Relaxed surfaces of RuAsSe (P-1)

Miller indices refer to the conventional cell with roughly a = 6.1 Å, b = 6.1 Å, c = 6.2 Å, alpha = 90.3°, beta = 112.6°, gamma = 89.6°. A slab's termination, or an adsorbate's site, needn't be the most stable one. Unless it was free, the lattice is the bulk crystal's, which may come from another functional.

A (100) slab (8 As, 8 Ru and 8 Se atoms), relaxed in r2SCAN+rVV10:
24
Lattice="6.0778 0 0 0.0273 6.1799 0 0 0 24.022" pbc="T T F"
Se 3.731 1.936 7.321
As 5.216 4.92 7.367
Ru 5.991 2.793 8.05
Ru 3.099 5.844 7.99
Se 0.739 0.472 8.169
As 2.158 3.617 8.302
As 3.874 0.278 10.088
Se 5.3 3.442 10.177
Ru 6.062 1.148 10.444
Ru 3.016 4.265 10.48
Se 2.301 1.926 11.108
As 0.808 5.101 11.199
As 5.297 1.079 12.823
Se 3.804 4.254 12.913
Ru 3.09 1.915 13.542
Ru 0.043 5.032 13.578
Se 0.805 2.738 13.845
As 2.232 5.902 13.934
As 3.947 2.563 15.72
Se 5.366 5.708 15.853
Ru 3.006 0.336 16.032
Ru 0.114 3.387 15.972
As 0.889 1.26 16.655
Se 2.374 4.243 16.701

A (001) slab (8 As, 8 Ru and 8 Se atoms), relaxed in r2SCAN+rVV10 with the first 12 atoms held:
24
Lattice="6.0778 0 0 0.0446 6.0809 0 0 0 24.343" pbc="T T F"
As 0.837 4.912 10.015
As 2.21 1.696 10.32
Ru 3.055 3.932 10.502
Ru 0.027 0.998 10.984
Se 5.328 3.29 11.125
Se 3.777 0.093 11.43
Se 2.318 3.608 12.913
Se 0.767 0.411 13.218
Ru 6.068 2.703 13.359
Ru 3.084 5.85 13.841
As 3.886 2.005 14.023
As 5.303 4.87 14.328
Se 2.235 0.069 7.32
Se 0.69 3.019 7.377
Ru 6.093 5.304 7.933
Ru 2.933 2.243 8.174
As 3.845 4.501 8.304
As 5.187 1.416 8.4
As 0.908 2.285 15.943
As 2.295 5.281 16.039
Ru 3.162 1.458 16.169
Ru 0.046 4.478 16.41
Se 5.405 0.682 16.966
Se 3.86 3.632 17.023

A (010) slab (8 As, 8 Ru and 8 Se atoms), relaxed in r2SCAN+rVV10 with the first 12 atoms held:
24
Lattice="6.081 0 0 -2.3797 5.7035 0 0 0 25.1787" pbc="T T F"
Se 3.285 1.807 10.318
As -1.217 5.009 10.287
Ru 0.998 1.664 11.111
Ru 2.703 4.039 11.066
As 4.918 0.694 11.891
Se 0.417 3.897 11.859
As 1.712 0.997 13.288
Se 3.625 3.59 13.386
Ru 3.954 1.177 14.117
Ru -0.208 4.516 14.138
Se 0.121 2.103 14.869
As 2.033 4.696 14.968
As 1.586 0.969 7.175
Se 3.613 3.629 7.302
Ru 3.779 1.21 8.148
Ru -0.283 4.571 8.164
Se 0.042 2.1 8.748
As 1.985 4.707 8.882
Se 3.351 1.792 16.442
As -1.19 4.999 16.397
Ru 1.029 1.723 17.039
Ru 2.661 4.031 17.06
As 5.117 0.639 17.917
Se 0.39 3.875 17.982

A (-111) slab (12 As, 12 Ru and 12 Se atoms), relaxed in r2SCAN+rVV10 with the first 12 atoms held:
36
Lattice="6.7992 0 0 -3.3258 7.9624 0 0 0 25.2875" pbc="T T F"
As -0.066 4.929 11.104
Se 3.48 5.223 11.402
Se -0.022 7.406 11.596
As 3.524 7.7 11.894
As 5.031 2.256 12.708
Se 1.815 2.455 12.791
Ru -0.186 3.922 13.36
Ru 1.534 7.935 13.379
Ru 1.939 0.027 13.513
Ru 3.659 4.04 13.532
Se 1.659 5.507 14.101
As -1.558 5.707 14.184
As 2.775 1.732 7.272
Se 0.272 1.972 7.428
Se 3.248 4.13 7.614
As 0.052 4.398 7.996
Se 1.777 7.173 8.832
As -1.796 6.908 9.043
Ru 3.078 0.647 9.428
Ru 4.811 4.639 9.456
Ru 0.163 0.741 9.632
Ru 1.929 4.747 9.624
Se 4.951 2.211 10.172
As 1.728 2.448 10.303
As -0.05 0.302 15.007
Se 3.483 0.536 15.281
Se 0.005 2.829 15.596
As 3.525 3.055 15.742
As 1.76 5.538 16.655
Se -1.554 5.801 16.731
Ru 1.694 3.187 17.162
Ru 3.269 7.32 17.171
Ru 5.261 3.36 17.295
Ru 0.371 7.37 17.305
As 5.202 1.118 17.917
Se 1.697 0.853 18.003
